Relaxed point defects in SnO2 (P42/mnm)

Each is one defect in a periodic cell, named by the atoms that it adds and removes. Nearby atoms may have rearranged, and its site needn't be the most stable one. Unless it was free, the lattice is the bulk crystal's, which may come from another functional.

Rh in place of one Sn atom (O48RhSn23, charge -1), relaxed in r2SCAN:
72
Lattice="9.52 0 0 0 9.52 0 0 0 9.6024" pbc="T T T"
O 8.079 8.07 -0.001
O 3.838 0.92 1.603
O 8.604 0.912 1.595
Sn 2.354 2.354 1.589
Sn 7.167 2.354 1.591
O 0.924 3.84 1.604
O 5.694 3.828 1.596
O 3.828 5.692 1.597
O 8.598 5.68 1.604
Sn 2.356 7.165 1.59
Sn 7.167 7.166 1.588
O 0.919 8.607 1.595
O 5.684 8.6 1.603
Sn 0.002 -0.001 3.18
Sn 4.761 0 3.201
O 1.462 1.463 3.217
O 6.217 1.454 3.202
O 3.306 3.303 3.187
O 8.068 3.302 3.201
Sn 0.001 4.76 3.2
Sn 4.762 4.76 3.19
O 1.453 6.219 3.201
O 6.216 6.216 3.187
O 3.304 8.066 3.201
O 8.06 8.057 3.216
O 3.846 0.932 4.8
O 8.597 0.922 4.799
Sn 2.395 2.394 4.8
Sn 7.146 2.375 4.799
O 0.935 3.847 4.8
O 5.686 3.836 4.8
O 3.836 5.684 4.799
O 8.587 5.673 4.8
Sn 2.376 7.145 4.799
Sn 7.127 7.126 4.799
O 0.925 8.597 4.8
O 5.676 8.588 4.8
Sn 0 0.001 6.419
Sn 4.761 0 6.399
O 1.462 1.463 6.383
O 6.218 1.454 6.398
O 3.305 3.304 6.413
O 8.069 3.302 6.398
Sn 0.001 4.76 6.399
Sn 4.761 4.76 6.409
O 1.454 6.218 6.398
O 6.216 6.217 6.413
O 3.305 8.066 6.398
O 8.059 8.057 6.383
O 3.838 0.921 7.996
O 8.603 0.914 8.005
Sn 2.354 2.354 8.011
Sn 7.166 2.355 8.008
O 0.923 3.839 7.996
O 5.693 3.829 8.002
O 3.828 5.692 8.002
O 8.598 5.68 7.996
Sn 2.356 7.166 8.009
Sn 7.167 7.166 8.012
O 0.919 8.607 8.004
O 5.684 8.6 7.997
Rh 0.002 -0.001 9.6
Sn 4.761 0.001 9.601
O 1.443 1.45 9.601
O 6.196 1.468 9.601
O 3.3 3.296 9.601
O 8.055 3.322 9.601
Sn 0.001 4.76 9.601
Sn 4.761 4.76 9.601
O 1.467 6.198 9.601
O 6.221 6.223 9.601
O 3.326 8.052 9.601

Rh in place of one Sn atom (O48RhSn23, charge +1, atomic moments summing to 1.9 μB), relaxed in r2SCAN:
72
Lattice="9.52 0 0 0 9.52 0 0 0 9.6024" pbc="T T T"
O 8.135 8.133 -0.001
O 8.631 0.89 1.524
O 0.891 8.63 1.526
O 3.821 0.915 1.594
Sn 2.372 2.371 1.606
Sn 7.137 2.384 1.585
O 0.917 3.821 1.594
O 5.682 3.839 1.593
O 3.839 5.681 1.593
O 8.605 5.7 1.594
Sn 2.385 7.137 1.586
Sn 7.149 7.148 1.607
O 5.7 8.605 1.594
Sn 0.002 0 3.204
Sn 4.761 0 3.199
O 6.244 1.437 3.186
O 1.449 1.451 3.198
O 3.304 3.303 3.195
O 8.085 3.277 3.186
Sn 0.001 4.76 3.198
Sn 4.76 4.76 3.2
O 1.437 6.242 3.186
O 6.217 6.218 3.195
O 3.279 8.083 3.186
O 8.071 8.071 3.198
O 3.848 0.935 4.8
O 8.596 0.923 4.8
Sn 2.387 2.386 4.799
Sn 7.143 2.378 4.8
O 0.936 3.847 4.799
O 5.69 3.832 4.799
O 3.832 5.688 4.8
O 8.586 5.673 4.799
Sn 2.379 7.142 4.799
Sn 7.135 7.134 4.799
O 0.925 8.596 4.8
O 5.674 8.585 4.8
Sn 0.001 0.001 6.397
Sn 4.761 0.001 6.401
O 1.451 1.449 6.401
O 6.242 1.437 6.413
O 3.304 3.302 6.404
O 8.085 3.278 6.413
Sn 0.001 4.76 6.4
Sn 4.761 4.76 6.399
O 1.437 6.243 6.414
O 6.218 6.218 6.405
O 3.278 8.083 6.414
O 8.072 8.069 6.401
O 3.821 0.915 8.005
Sn 2.372 2.371 7.992
Sn 7.137 2.384 8.014
O 0.917 3.821 8.005
O 5.682 3.839 8.007
O 3.839 5.681 8.006
O 8.606 5.699 8.005
Sn 2.385 7.137 8.015
Sn 7.15 7.149 7.993
O 5.701 8.605 8.005
O 8.629 0.891 8.074
O 0.891 8.629 8.075
Rh 0.001 0 9.6
Sn 4.761 0 9.6
O 1.387 1.387 9.601
O 6.21 1.459 9.601
O 3.277 3.275 9.6
O 8.063 3.31 9.601
Sn 0.001 4.76 9.601
Sn 4.761 4.76 9.601
O 1.459 6.21 9.601
O 6.245 6.245 9.601
O 3.312 8.062 9.601

Rh in place of one Sn atom (O48RhSn23, charge +3, atomic moments summing to 1.8 μB), loosely relaxed in r2SCAN:
72
Lattice="9.52 0 0 0 9.52 0 0 0 9.6024" pbc="T T T"
O 6.215 1.454 0
O 8.068 3.305 0
O 8.634 0.886 1.508
O 0.888 8.635 1.508
O 3.808 0.909 1.59
Sn 2.386 2.386 1.622
Sn 7.126 2.395 1.587
O 0.912 3.811 1.591
O 5.678 3.844 1.593
O 3.843 5.677 1.591
O 8.611 5.712 1.59
Sn 2.395 7.126 1.584
Sn 7.135 7.135 1.623
O 5.71 8.609 1.591
Sn 0.001 0 3.213
Sn 4.759 0 3.201
O 1.446 1.447 3.189
O 6.243 1.435 3.182
O 3.306 3.305 3.206
O 8.087 3.277 3.182
Sn 0.001 4.762 3.201
Sn 4.76 4.761 3.205
O 1.437 6.243 3.181
O 6.215 6.216 3.207
O 3.278 8.083 3.181
O 8.075 8.074 3.19
O 3.843 0.933 4.8
O 8.594 0.926 4.801
Sn 2.378 2.377 4.799
Sn 7.143 2.378 4.799
O 0.934 3.843 4.799
O 5.691 3.83 4.799
O 3.831 5.69 4.801
O 8.587 5.677 4.8
Sn 2.379 7.142 4.8
Sn 7.145 7.143 4.8
O 0.927 8.594 4.8
O 5.679 8.587 4.799
Sn 0.001 0.001 6.388
Sn 4.763 0 6.399
O 1.447 1.446 6.409
O 6.243 1.437 6.418
O 3.307 3.305 6.392
O 8.084 3.277 6.418
Sn 0.001 4.758 6.399
Sn 4.762 4.759 6.394
O 1.436 6.243 6.417
O 6.216 6.215 6.393
O 3.278 8.085 6.417
O 8.076 8.073 6.41
O 3.811 0.91 8.008
Sn 2.387 2.385 7.976
Sn 7.127 2.394 8.016
O 0.911 3.808 8.009
O 5.678 3.843 8.008
O 3.844 5.676 8.007
O 8.609 5.709 8.008
Sn 2.396 7.125 8.012
Sn 7.137 7.135 7.977
O 5.714 8.611 8.009
O 8.633 0.887 8.09
O 0.889 8.633 8.092
Rh 0 0.001 9.599
Sn 4.761 0 9.601
O 1.366 1.367 9.601
O 3.269 3.268 9.601
Sn 0.001 4.76 9.601
Sn 4.761 4.76 9.601
O 1.454 6.215 9.6
O 6.253 6.252 9.601
O 3.307 8.066 9.599
O 8.155 8.153 9.601

Rh in place of one Sn atom (O48RhSn23, atomic moments summing to 1 μB), relaxed in r2SCAN:
72
Lattice="9.52 0 0 0 9.52 0 0 0 9.6024" pbc="T T T"
O 3.826 0.915 1.598
O 8.616 0.903 1.562
Sn 2.358 2.357 1.6
Sn 7.155 2.366 1.589
O 0.917 3.827 1.597
O 5.689 3.833 1.593
O 3.833 5.687 1.593
O 8.604 5.693 1.598
Sn 2.367 7.154 1.589
Sn 7.163 7.162 1.6
O 0.906 8.616 1.563
O 5.696 8.605 1.597
Sn 4.761 0 3.2
O 6.228 1.447 3.193
O 1.456 1.457 3.211
O 3.305 3.303 3.188
O 8.075 3.292 3.193
Sn 0.001 4.76 3.2
Sn 4.761 4.76 3.195
O 1.447 6.229 3.193
O 6.217 6.217 3.189
O 3.294 8.073 3.193
O 8.065 8.063 3.211
Sn 0.002 9.519 3.189
O 3.848 0.934 4.799
O 8.597 0.922 4.799
Sn 2.392 2.391 4.799
Sn 7.145 2.376 4.8
O 0.936 3.848 4.8
O 5.688 3.834 4.8
O 3.834 5.686 4.799
O 8.586 5.672 4.799
Sn 2.377 7.144 4.799
Sn 7.13 7.129 4.799
O 0.925 8.597 4.8
O 5.674 8.586 4.8
Sn 0 0.001 6.41
Sn 4.761 0 6.4
O 6.229 1.447 6.406
O 1.457 1.457 6.388
O 3.305 3.303 6.411
O 8.076 3.292 6.406
Sn 0.001 4.76 6.4
Sn 4.761 4.76 6.405
O 1.447 6.229 6.406
O 6.217 6.217 6.411
O 3.294 8.073 6.406
O 8.065 8.063 6.388
O 3.826 0.915 8.002
O 8.615 0.904 8.036
Sn 2.358 2.357 8
Sn 7.155 2.366 8.011
O 0.917 3.826 8.002
O 5.689 3.833 8.006
O 3.833 5.687 8.006
O 8.604 5.694 8.002
Sn 2.367 7.154 8.011
Sn 7.163 7.162 8
O 0.906 8.617 8.037
O 5.696 8.605 8.002
Rh 0.001 0 9.601
Sn 4.761 0 9.601
O 1.401 1.402 9.601
O 6.203 1.464 9.601
O 3.281 3.279 9.601
O 8.059 3.317 9.601
Sn 0.001 4.76 9.601
Sn 4.761 4.76 9.601
O 1.463 6.203 9.601
O 6.241 6.241 9.601
O 3.319 8.057 9.601
O 8.12 8.118 9.601

Rh in place of one Sn atom (O48RhSn23, charge +2, atomic moments summing to 2.7 μB), loosely relaxed in r2SCAN:
72
Lattice="9.52 0 0 0 9.52 0 0 0 9.6024" pbc="T T T"
O 8.631 0.89 1.523
O 0.891 8.63 1.524
O 3.821 0.915 1.594
Sn 2.373 2.372 1.608
Sn 7.137 2.384 1.587
O 0.916 3.82 1.594
O 5.682 3.839 1.593
O 3.839 5.681 1.593
O 8.606 5.7 1.594
Sn 2.385 7.136 1.587
Sn 7.149 7.148 1.609
O 5.701 8.605 1.594
Sn 0.001 0 3.205
Sn 4.762 0 3.2
O 1.449 1.45 3.197
O 6.244 1.436 3.186
O 3.304 3.303 3.196
O 8.086 3.277 3.186
Sn 0.001 4.76 3.2
Sn 4.761 4.76 3.201
O 1.437 6.242 3.185
O 6.218 6.217 3.196
O 3.279 8.084 3.185
O 8.071 8.072 3.197
O 3.847 0.935 4.799
O 8.596 0.924 4.801
Sn 2.385 2.384 4.799
Sn 7.143 2.378 4.8
O 0.937 3.846 4.8
O 5.69 3.831 4.8
O 3.832 5.689 4.8
O 8.585 5.674 4.799
Sn 2.379 7.142 4.799
Sn 7.137 7.136 4.8
O 0.926 8.595 4.799
O 5.675 8.584 4.8
Sn 0.001 0 6.395
Sn 4.761 0 6.4
O 1.45 1.448 6.402
O 6.243 1.436 6.414
O 3.304 3.303 6.403
O 8.085 3.278 6.414
Sn 0.001 4.76 6.4
Sn 4.761 4.76 6.399
O 1.436 6.244 6.414
O 6.218 6.217 6.403
O 3.278 8.085 6.413
O 8.073 8.07 6.402
O 3.821 0.915 8.005
Sn 2.373 2.372 7.99
Sn 7.136 2.385 8.013
O 0.916 3.82 8.005
O 5.682 3.839 8.007
O 3.839 5.681 8.007
O 8.606 5.7 8.005
Sn 2.385 7.136 8.013
Sn 7.149 7.148 7.991
O 5.701 8.605 8.005
O 8.63 0.89 8.075
O 0.891 8.63 8.076
Rh 0.001 0 9.601
Sn 4.761 0 9.601
O 1.387 1.386 9.601
O 6.211 1.458 9.601
O 3.276 3.275 9.6
O 8.063 3.31 9.601
Sn 0.001 4.76 9.601
Sn 4.761 4.76 9.601
O 1.459 6.21 9.601
O 6.246 6.245 9.601
O 3.311 8.062 9.601
O 8.135 8.134 9.601

Y in place of one Sn atom (O48Sn23Y, charge -1), relaxed in r2SCAN:
72
Lattice="9.52 0 0 0 9.52 0 0 0 9.6024" pbc="T T T"
O 3.847 0.93 1.604
Sn 2.402 2.401 1.602
Sn 7.135 2.386 1.616
O 0.932 3.848 1.604
O 5.686 3.838 1.604
O 3.836 5.683 1.605
O 8.589 5.671 1.603
Sn 2.386 7.135 1.616
Sn 7.12 7.119 1.602
O 5.675 8.59 1.604
O 8.547 0.97 1.735
O 0.973 8.55 1.733
Sn 0.001 -0.001 3.216
Sn 4.761 0 3.203
O 1.467 1.467 3.2
O 6.169 1.489 3.217
O 3.312 3.309 3.209
O 8.034 3.35 3.217
Sn 0.001 4.76 3.203
Sn 4.761 4.76 3.203
O 1.487 6.171 3.217
O 6.21 6.21 3.209
O 3.352 8.032 3.217
O 8.056 8.052 3.2
O 3.818 0.909 4.8
O 8.589 0.931 4.799
Sn 2.376 2.374 4.8
Sn 7.136 2.385 4.8
O 0.911 3.818 4.8
O 5.681 3.842 4.8
O 3.841 5.679 4.8
O 8.61 5.702 4.8
Sn 2.386 7.135 4.8
Sn 7.147 7.145 4.799
O 0.934 8.589 4.799
O 5.705 8.611 4.8
Sn 0.001 -0.001 6.383
Sn 4.761 0 6.396
O 1.467 1.467 6.4
O 6.17 1.489 6.382
O 3.312 3.31 6.391
O 8.034 3.349 6.382
Sn 0.001 4.76 6.397
Sn 4.761 4.76 6.397
O 1.488 6.171 6.383
O 6.21 6.211 6.39
O 3.352 8.032 6.383
O 8.055 8.052 6.399
O 8.547 0.97 7.864
O 0.972 8.55 7.866
O 3.848 0.93 7.996
Sn 2.403 2.401 7.998
Sn 7.135 2.386 7.983
O 0.933 3.848 7.996
O 5.686 3.838 7.995
O 3.836 5.683 7.995
O 8.589 5.671 7.996
Sn 2.386 7.135 7.984
Sn 7.12 7.118 7.997
O 5.675 8.59 7.996
Y -0.001 0.002 9.601
Sn 4.761 0 9.601
O 1.541 1.543 9.601
O 6.224 1.452 9.601
O 3.34 3.336 9.601
O 8.071 3.295 9.601
Sn 0.001 4.76 9.601
Sn 4.76 4.761 9.601
O 1.452 6.223 9.601
O 6.182 6.185 9.601
O 7.982 7.976 9.601
O 3.299 8.068 9.601

Y in place of one Sn atom (O48Sn23Y, charge +1), loosely relaxed in r2SCAN:
72
Lattice="9.52 0 0 0 9.52 0 0 0 9.6024" pbc="T T T"
O 3.184 3.176 0.012
Sn 0.018 4.75 -0.001
O 1.426 6.273 0.016
O 8 7.862 0.002
Sn 4.813 9.51 0.008
O 1.598 0.648 0.683
O 1.189 8.983 1.517
O 3.993 0.993 1.621
Sn 7.104 2.437 1.626
O 0.939 3.756 1.58
O 5.612 3.812 1.564
O 3.793 5.62 1.598
O 8.577 5.615 1.59
Sn 7.093 7.041 1.592
Sn 2.467 7.151 1.563
O 5.705 8.559 1.608
Sn 2.426 2.32 1.709
O 8.522 1.021 1.775
O 1.402 6.318 3.113
O 8.134 8.032 3.13
O 6.19 1.504 3.231
O 3.321 3.307 3.226
O 8.021 3.375 3.223
Sn 0.018 4.754 3.186
Sn 4.764 4.757 3.204
O 6.212 6.205 3.217
O 3.339 8.068 3.174
Sn 4.815 9.514 3.213
Sn 9.454 0.092 3.25
O 1.442 1.478 3.284
O 3.833 0.893 4.8
O 8.56 0.955 4.84
Sn 2.406 2.378 4.802
Sn 7.112 2.418 4.811
O 0.953 3.854 4.792
O 5.657 3.869 4.801
O 3.797 5.701 4.761
O 8.641 5.717 4.776
Sn 2.365 7.161 4.767
Sn 7.199 7.158 4.781
O 0.925 8.623 4.75
O 5.741 8.6 4.799
O 3.343 3.348 6.333
O 1.512 1.458 6.402
O 6.134 1.518 6.39
O 7.978 3.436 6.366
Sn 0.007 4.766 6.382
Sn 4.742 4.829 6.374
O 1.448 6.226 6.376
O 6.211 6.217 6.367
O 3.327 8.049 6.374
O 8.08 8.039 6.415
Sn 0.023 9.509 6.369
Sn 4.776 9.506 6.395
O 8.583 1.123 7.727
Sn 2.49 2.444 7.878
O 3.814 0.914 8.034
Sn 7.099 2.461 7.954
O 0.937 3.764 8.012
O 5.57 3.808 8.001
O 3.733 5.642 7.991
O 8.61 5.64 7.996
Sn 7.108 7.061 7.982
Sn 2.333 7.197 7.977
O 0.925 8.641 7.951
O 5.707 8.595 7.989
Y 9.1 0.121 9.503
O 6.365 1.363 9.577
O 8.085 3.274 9.592
Sn 4.675 4.741 9.583
O 6.137 6.143 9.576
O 3.381 8.027 9.573

In in place of one Sn atom (InO48Sn23, charge -1), loosely relaxed in r2SCAN:
72
Lattice="9.52 0 0 0 9.52 0 0 0 9.6024" pbc="T T T"
O 3.842 0.925 1.603
Sn 2.382 2.382 1.591
Sn 7.147 2.374 1.603
O 0.928 3.843 1.603
O 5.689 3.834 1.603
O 3.833 5.687 1.604
O 8.594 5.676 1.603
Sn 2.375 7.146 1.604
Sn 7.141 7.139 1.59
O 5.68 8.595 1.603
O 8.57 0.945 1.669
O 0.951 8.573 1.67
Sn 0.001 0 3.194
Sn 4.761 0 3.202
O 1.464 1.465 3.203
O 6.188 1.476 3.21
O 3.308 3.305 3.198
O 8.047 3.33 3.209
Sn 0.001 4.759 3.202
Sn 4.761 4.76 3.201
O 1.475 6.19 3.21
O 6.215 6.215 3.197
O 3.333 8.045 3.21
O 8.058 8.054 3.203
O 3.826 0.916 4.8
O 8.595 0.924 4.799
Sn 2.381 2.38 4.8
Sn 7.141 2.379 4.799
O 0.919 3.827 4.8
O 5.684 3.839 4.8
O 3.838 5.682 4.799
O 8.603 5.692 4.8
Sn 2.381 7.14 4.8
Sn 7.141 7.14 4.8
O 0.927 8.596 4.8
O 5.695 8.604 4.8
Sn 0.001 0.001 6.405
Sn 4.761 0 6.398
O 1.464 1.466 6.397
O 6.189 1.475 6.389
O 3.307 3.306 6.402
O 8.047 3.33 6.389
Sn 0.001 4.76 6.398
Sn 4.761 4.761 6.399
O 1.474 6.19 6.39
O 6.214 6.215 6.402
O 3.333 8.045 6.389
O 8.058 8.055 6.396
O 8.571 0.946 7.93
O 0.95 8.574 7.93
O 3.842 0.925 7.997
Sn 2.383 2.382 8.009
Sn 7.147 2.374 7.996
O 0.928 3.843 7.997
O 5.689 3.833 7.995
O 3.832 5.687 7.996
O 8.593 5.676 7.996
Sn 2.375 7.147 7.995
Sn 7.14 7.139 8.008
O 5.68 8.595 7.997
In 0 0 9.601
Sn 4.761 0.001 9.601
O 1.493 1.497 9.601
O 6.211 1.459 9.601
O 3.326 3.323 9.601
O 8.064 3.308 9.601
Sn 0.001 4.76 9.601
Sn 4.761 4.761 9.6
O 1.458 6.212 9.601
O 6.196 6.198 9.601
O 8.03 8.021 9.6
O 3.311 8.061 9.601

In in place of one Sn atom (InO48Sn23, charge +1), loosely relaxed in r2SCAN:
72
Lattice="9.52 0 0 0 9.52 0 0 0 9.6024" pbc="T T T"
Sn 4.793 0 0.01
O 3.195 3.176 0.009
O 1.42 6.277 0.023
O 1.579 0.635 0.662
O 1.199 8.962 1.537
O 8.529 0.948 1.647
O 3.959 0.979 1.633
Sn 7.117 2.41 1.602
O 0.934 3.765 1.571
O 5.632 3.815 1.577
O 3.801 5.614 1.591
O 8.576 5.631 1.595
Sn 2.472 7.141 1.571
Sn 7.105 7.075 1.586
O 5.703 8.574 1.602
Sn 2.414 2.328 1.697
O 1.398 6.316 3.12
O 8.13 8.042 3.136
Sn 9.445 0.1 3.223
O 6.214 1.484 3.219
O 3.319 3.307 3.22
O 8.05 3.329 3.205
Sn 0.014 4.751 3.185
Sn 4.769 4.76 3.205
O 6.213 6.219 3.206
O 3.346 8.057 3.182
Sn 4.811 9.514 3.213
O 1.419 1.496 3.273
O 3.83 0.899 4.799
O 8.562 0.951 4.835
Sn 2.401 2.381 4.799
Sn 7.113 2.415 4.808
O 0.956 3.863 4.792
O 5.671 3.872 4.801
O 3.797 5.702 4.766
O 8.622 5.703 4.776
Sn 2.356 7.167 4.772
Sn 7.191 7.159 4.78
O 0.918 8.638 4.751
O 5.734 8.602 4.8
O 3.346 3.346 6.332
Sn 0.015 0 6.387
O 1.491 1.474 6.402
O 6.155 1.5 6.396
O 8.008 3.389 6.379
Sn 0.002 4.765 6.384
Sn 4.748 4.829 6.377
O 1.442 6.229 6.381
O 6.212 6.229 6.375
O 3.317 8.051 6.382
O 8.075 8.052 6.408
Sn 4.769 9.507 6.395
O 8.604 1.072 7.848
Sn 2.483 2.451 7.878
O 3.789 0.905 8.026
Sn 7.109 2.432 7.973
O 0.936 3.776 8.017
O 5.592 3.813 7.99
O 3.74 5.638 8
O 8.605 5.655 7.99
Sn 7.115 7.094 7.985
Sn 2.334 7.187 7.987
O 0.913 8.637 7.969
O 5.701 8.609 7.995
In 9.184 0.035 9.491
O 6.263 1.432 9.578
O 8.059 3.308 9.591
Sn 4.71 4.736 9.583
Sn 0.004 4.762 9.6
O 6.156 6.167 9.577
O 8.03 7.911 9.6
O 3.378 8.023 9.578

Co in place of one Sn atom (CoO48Sn23, charge -1, atomic moments summing to 3.9 μB), relaxed in r2SCAN:
72
Lattice="9.52 0 0 0 9.52 0 0 0 9.6024" pbc="T T T"
O 3.829 0.914 1.6
O 8.609 0.912 1.567
Sn 2.347 2.346 1.583
Sn 7.171 2.35 1.59
O 0.915 3.828 1.601
O 5.694 3.827 1.597
O 3.828 5.693 1.597
O 8.606 5.692 1.601
Sn 2.352 7.17 1.591
Sn 7.174 7.173 1.583
O 0.914 8.608 1.567
O 5.694 8.606 1.601
Sn 0.001 0 3.159
Sn 4.761 0 3.198
O 1.459 1.459 3.212
O 6.213 1.456 3.201
O 3.301 3.3 3.183
O 8.065 3.308 3.201
Sn 0.001 4.76 3.198
Sn 4.761 4.76 3.189
O 1.457 6.213 3.202
O 6.22 6.22 3.184
O 3.309 8.064 3.201
O 8.063 8.061 3.212
O 3.842 0.929 4.8
O 8.601 0.919 4.799
Sn 2.39 2.389 4.8
Sn 7.149 2.372 4.799
O 0.93 3.842 4.8
O 5.686 3.836 4.8
O 3.836 5.684 4.799
O 8.592 5.678 4.8
Sn 2.373 7.148 4.8
Sn 7.132 7.131 4.8
O 0.92 8.601 4.8
O 5.68 8.591 4.8
Sn 0.001 0 6.44
Sn 4.761 0 6.401
O 1.459 1.459 6.387
O 6.213 1.456 6.398
O 3.301 3.3 6.416
O 8.066 3.308 6.398
Sn 0.001 4.76 6.401
Sn 4.761 4.76 6.411
O 1.457 6.213 6.398
O 6.22 6.22 6.416
O 3.309 8.064 6.398
O 8.062 8.061 6.387
O 3.828 0.914 7.999
O 8.608 0.912 8.032
Sn 2.347 2.347 8.016
Sn 7.17 2.351 8.009
O 0.915 3.828 7.999
O 5.694 3.827 8.002
O 3.827 5.693 8.002
O 8.607 5.692 7.999
Sn 2.351 7.17 8.009
Sn 7.174 7.174 8.016
O 0.913 8.608 8.032
O 5.693 8.606 7.999
Co 0.001 0 9.601
Sn 4.761 0 9.601
O 1.417 1.417 9.601
O 6.188 1.473 9.601
O 3.296 3.294 9.601
O 8.049 3.332 9.601
Sn 0.001 4.76 9.601
Sn 4.761 4.76 9.601
O 1.473 6.188 9.601
O 6.227 6.226 9.601
O 3.334 8.047 9.601
O 8.105 8.103 9.601

Co in place of one Sn atom (CoO48Sn23, charge +3, atomic moments summing to 1.9 μB), relaxed in r2SCAN:
72
Lattice="9.52 0 0 0 9.52 0 0 0 9.6024" pbc="T T T"
O 8.658 0.863 1.43
O 0.865 8.657 1.431
O 3.814 0.912 1.592
Sn 2.36 2.359 1.607
Sn 7.144 2.377 1.578
O 0.913 3.815 1.592
O 5.684 3.837 1.592
O 3.838 5.683 1.592
O 8.609 5.706 1.592
Sn 2.379 7.142 1.577
Sn 7.161 7.161 1.607
O 5.706 8.608 1.592
Sn 0 0.001 3.179
Sn 4.761 0 3.196
O 1.44 1.443 3.194
O 6.262 1.421 3.178
O 3.301 3.299 3.193
O 8.1 3.259 3.178
Sn 0.001 4.76 3.197
Sn 4.761 4.76 3.198
O 6.222 6.221 3.194
O 1.423 6.26 3.176
O 3.262 8.097 3.176
O 8.078 8.08 3.194
O 3.853 0.94 4.799
O 8.602 0.919 4.801
Sn 2.382 2.381 4.799
Sn 7.15 2.371 4.801
O 5.693 3.828 4.8
O 0.941 3.852 4.8
O 3.829 5.692 4.799
O 8.581 5.668 4.799
Sn 2.372 7.149 4.799
Sn 7.14 7.139 4.8
O 0.92 8.601 4.798
O 5.669 8.58 4.8
Sn 0.002 -0.001 6.421
Sn 4.761 0 6.403
O 1.444 1.44 6.405
O 6.26 1.423 6.423
O 3.3 3.299 6.406
O 8.098 3.26 6.423
Sn 0.001 4.76 6.403
Sn 4.761 4.76 6.401
O 6.221 6.221 6.406
O 1.422 6.261 6.422
O 3.26 8.099 6.422
O 8.082 8.078 6.405
O 3.816 0.912 8.007
Sn 2.361 2.359 7.992
Sn 7.143 2.378 8.022
O 0.913 3.814 8.007
O 5.684 3.837 8.008
O 3.837 5.683 8.008
O 8.608 5.705 8.007
Sn 2.378 7.143 8.021
Sn 7.162 7.161 7.992
O 5.707 8.608 8.007
O 8.657 0.863 8.168
O 0.864 8.657 8.169
Co 0.002 0 9.601
Sn 4.761 0 9.601
O 1.346 1.345 9.601
O 6.2 1.464 9.601
O 3.262 3.261 9.601
O 8.058 3.32 9.601
Sn 0.001 4.76 9.601
Sn 4.761 4.76 9.601
O 1.464 6.2 9.601
O 6.259 6.259 9.601
O 3.321 8.057 9.601
O 8.176 8.175 9.601

Co in place of one Sn atom (CoO48Sn23, charge -2, atomic moments summing to 3 μB), loosely relaxed in r2SCAN:
72
Lattice="9.52 0 0 0 9.52 0 0 0 9.6024" pbc="T T T"
O 3.838 0.916 1.606
O 8.593 0.927 1.615
Sn 2.343 2.341 1.573
Sn 7.18 2.341 1.595
O 0.919 3.838 1.605
O 5.698 3.823 1.602
O 3.825 5.696 1.603
O 8.604 5.683 1.606
Sn 2.346 7.175 1.598
Sn 7.18 7.178 1.573
O 0.936 8.586 1.625
O 5.684 8.602 1.605
Sn 4.761 -0.001 3.199
O 1.466 1.467 3.219
O 6.195 1.467 3.21
O 3.302 3.301 3.182
O 8.055 3.325 3.21
Sn 0.002 4.76 3.199
Sn 4.762 4.759 3.186
O 1.471 6.192 3.214
O 6.219 6.219 3.182
O 3.33 8.05 3.214
O 8.054 8.054 3.219
Sn 0.002 9.519 3.152
O 3.84 0.927 4.799
O 8.6 0.92 4.798
Sn 2.39 2.389 4.799
Sn 7.151 2.37 4.798
O 0.928 3.84 4.801
O 5.683 3.838 4.799
O 3.838 5.682 4.8
O 8.594 5.68 4.799
Sn 7.132 7.131 4.799
Sn 2.371 7.15 4.802
O 0.922 8.6 4.801
O 5.682 8.593 4.801
Sn 0 0.001 6.446
Sn 4.761 0.001 6.4
O 1.468 1.466 6.38
O 6.192 1.471 6.385
O 3.302 3.301 6.418
O 8.051 3.328 6.385
Sn 0 4.76 6.4
Sn 4.76 4.761 6.413
O 1.467 6.195 6.389
O 6.22 6.219 6.418
O 3.326 8.053 6.389
O 8.056 8.052 6.38
O 3.838 0.918 7.995
O 8.586 0.934 7.974
Sn 2.342 2.342 8.026
Sn 7.175 2.345 8.002
O 0.918 3.837 7.994
O 5.697 3.824 7.996
O 3.823 5.697 7.997
O 8.603 5.682 7.995
Sn 2.342 7.179 8.004
Sn 7.179 7.179 8.026
O 0.929 8.593 7.984
O 5.684 8.604 7.994
Co 0.001 0 9.6
Sn 4.761 0 9.601
O 1.449 1.449 9.601
O 6.181 1.479 9.601
O 3.312 3.311 9.601
O 8.043 3.339 9.6
Sn 0.001 4.76 9.601
Sn 4.761 4.76 9.601
O 1.479 6.181 9.601
O 6.21 6.209 9.601
O 3.34 8.041 9.601
O 8.073 8.071 9.601

Co in place of one Sn atom (CoO48Sn23, atomic moments summing to 1 μB), loosely relaxed in r2SCAN:
72
Lattice="9.52 0 0 0 9.52 0 0 0 9.6024" pbc="T T T"
O 8.644 0.875 1.481
O 0.878 8.644 1.482
O 3.82 0.91 1.596
Sn 2.339 2.338 1.589
Sn 7.167 2.353 1.577
O 0.912 3.82 1.596
O 5.693 3.829 1.59
O 3.829 5.691 1.59
O 8.609 5.7 1.596
Sn 2.354 7.167 1.578
Sn 7.183 7.181 1.589
O 5.702 8.609 1.596
Sn 0.002 -0.001 3.16
Sn 4.761 0 3.194
O 6.247 1.433 3.186
O 1.451 1.452 3.212
O 3.299 3.297 3.181
O 8.089 3.273 3.185
Sn 0.001 4.76 3.194
Sn 4.761 4.76 3.186
O 1.433 6.246 3.186
O 6.223 6.223 3.181
O 3.276 8.087 3.186
O 8.07 8.069 3.212
O 3.856 0.938 4.799
O 8.603 0.917 4.8
Sn 2.395 2.394 4.8
Sn 7.151 2.37 4.799
O 5.69 3.832 4.8
O 0.94 3.856 4.8
O 3.832 5.688 4.799
O 8.582 5.664 4.799
Sn 2.371 7.15 4.799
Sn 7.127 7.126 4.8
O 0.919 8.603 4.8
O 5.666 8.582 4.8
Sn 0 0.001 6.44
Sn 4.761 0 6.405
O 6.246 1.433 6.413
O 1.452 1.451 6.387
O 3.299 3.297 6.419
O 8.088 3.274 6.413
Sn 0.001 4.76 6.405
Sn 4.761 4.76 6.413
O 1.433 6.247 6.413
O 6.223 6.223 6.419
O 3.275 8.087 6.413
O 8.071 8.068 6.387
O 3.82 0.91 8.003
Sn 2.339 2.338 8.01
Sn 7.168 2.353 8.022
O 0.912 3.82 8.003
O 5.693 3.829 8.009
O 3.829 5.691 8.009
O 8.61 5.7 8.004
Sn 2.354 7.167 8.022
Sn 7.183 7.182 8.011
O 5.702 8.61 8.003
O 8.644 0.876 8.118
O 0.878 8.645 8.119
Co 0.001 0 9.601
Sn 4.761 0 9.601
O 1.353 1.354 9.601
O 6.192 1.468 9.601
O 3.266 3.264 9.601
O 8.054 3.328 9.601
Sn 0.001 4.76 9.601
Sn 4.761 4.76 9.601
O 1.467 6.193 9.601
O 6.256 6.256 9.601
O 3.33 8.052 9.601
O 8.169 8.167 9.601
